Relaxed structures: In0.5Ga0.5As0.5P0.5/Al0.375Ga0.625As on GaAs(001)

Each layer is strained to the substrate's lattice, and an alloy is one quasirandom cell.

A superlattice of the two layers (Al9As36Ga27In12P12), relaxed in r2SCAN:
96
Lattice="7.9917 0 0 0 7.9917 0 0 0 34.5805" pbc="T T T"
Ga 4.021 0.017 0.664
In 7.967 0.024 0.694
Ga 4.051 3.977 0.682
Ga 7.924 3.962 0.668
As 1.987 3.988 1.997
As 2.11 0.01 2.136
P 5.99 3.907 2.068
As 5.879 0.102 2.222
Ga 5.954 2.103 3.623
In 5.983 5.909 3.622
In 2.031 2.048 3.711
In 2.003 5.948 3.681
P 7.856 2.027 5.02
P 4.127 2.132 5.144
P 7.97 5.982 5.153
As 4.014 5.873 5.3
In 7.895 0.045 6.594
In 7.955 3.961 6.647
In 4.076 0.094 6.651
Ga 4.044 3.901 6.705
P 2.094 3.871 8.036
As 1.972 0.123 8.153
P 5.904 3.976 8.156
P 6.004 0.011 8.271
Ga 6.007 2.032 9.532
In 2.042 5.912 9.534
Ga 5.955 5.955 9.502
Ga 1.983 2.091 9.567
P 7.975 2.127 10.848
As 4.013 2.017 10.974
As 7.875 5.861 10.967
As 4.12 5.979 11.098
In 7.962 0.081 12.321
Ga 4.046 0.044 12.426
Ga 7.894 3.897 12.401
Ga 4.082 3.95 12.474
As 1.971 3.967 13.722
As 2.072 0.017 13.81
As 5.94 0.13 13.941
P 6.01 3.856 13.872
In 6.032 5.932 15.327
In 2.011 2.023 15.429
Ga 5.986 2.056 15.433
In 1.959 5.962 15.364
P 4.094 2.026 16.879
P 7.896 2.012 16.857
As 4.008 5.972 16.932
P 7.979 5.986 16.93
Al 7.966 0.015 18.184
Ga 4.028 0.057 18.23
Ga 7.974 3.985 18.213
Ga 4.017 3.941 18.275
As 1.988 0.033 19.6
As 1.985 3.967 19.636
As 6.011 0.015 19.657
As 6.011 3.984 19.676
Ga 1.999 6.001 21.012
Al 1.989 1.991 21.069
Al 6.006 1.995 21.088
Ga 5.995 5.998 21.055
As 0.006 1.994 22.497
As 3.993 1.995 22.476
As 0.012 5.998 22.462
As 3.987 6 22.46
Al 3.993 -0.001 23.892
Al 0.004 4.003 23.886
Ga 3.992 4.002 23.886
Al 0.004 7.984 23.894
As 1.997 3.999 25.305
As 5.995 4 25.302
As 1.997 7.988 25.303
As 5.996 7.987 25.299
Ga 1.997 1.997 26.72
Ga 5.995 1.996 26.722
Ga 1.997 5.994 26.721
Ga 5.995 5.995 26.723
As 0.003 1.993 28.146
As 3.992 1.987 28.132
As 0.003 5.995 28.139
As 3.993 6.004 28.125
Ga 3.993 4.003 29.514
Ga 0.003 4 29.553
Al 0.008 7.983 29.564
Ga 3.989 7.985 29.562
As 5.971 3.994 30.935
As 2.021 3.998 30.952
As 1.998 7.979 31.002
As 5.993 7.987 30.966
Al 2.02 2.016 32.379
Al 5.97 2.008 32.355
Ga 2.016 5.963 32.417
Ga 5.976 5.977 32.365
As 7.979 2.084 33.713
As 4.006 2.003 33.808
As 7.963 5.904 33.774
As 4.026 5.987 33.846
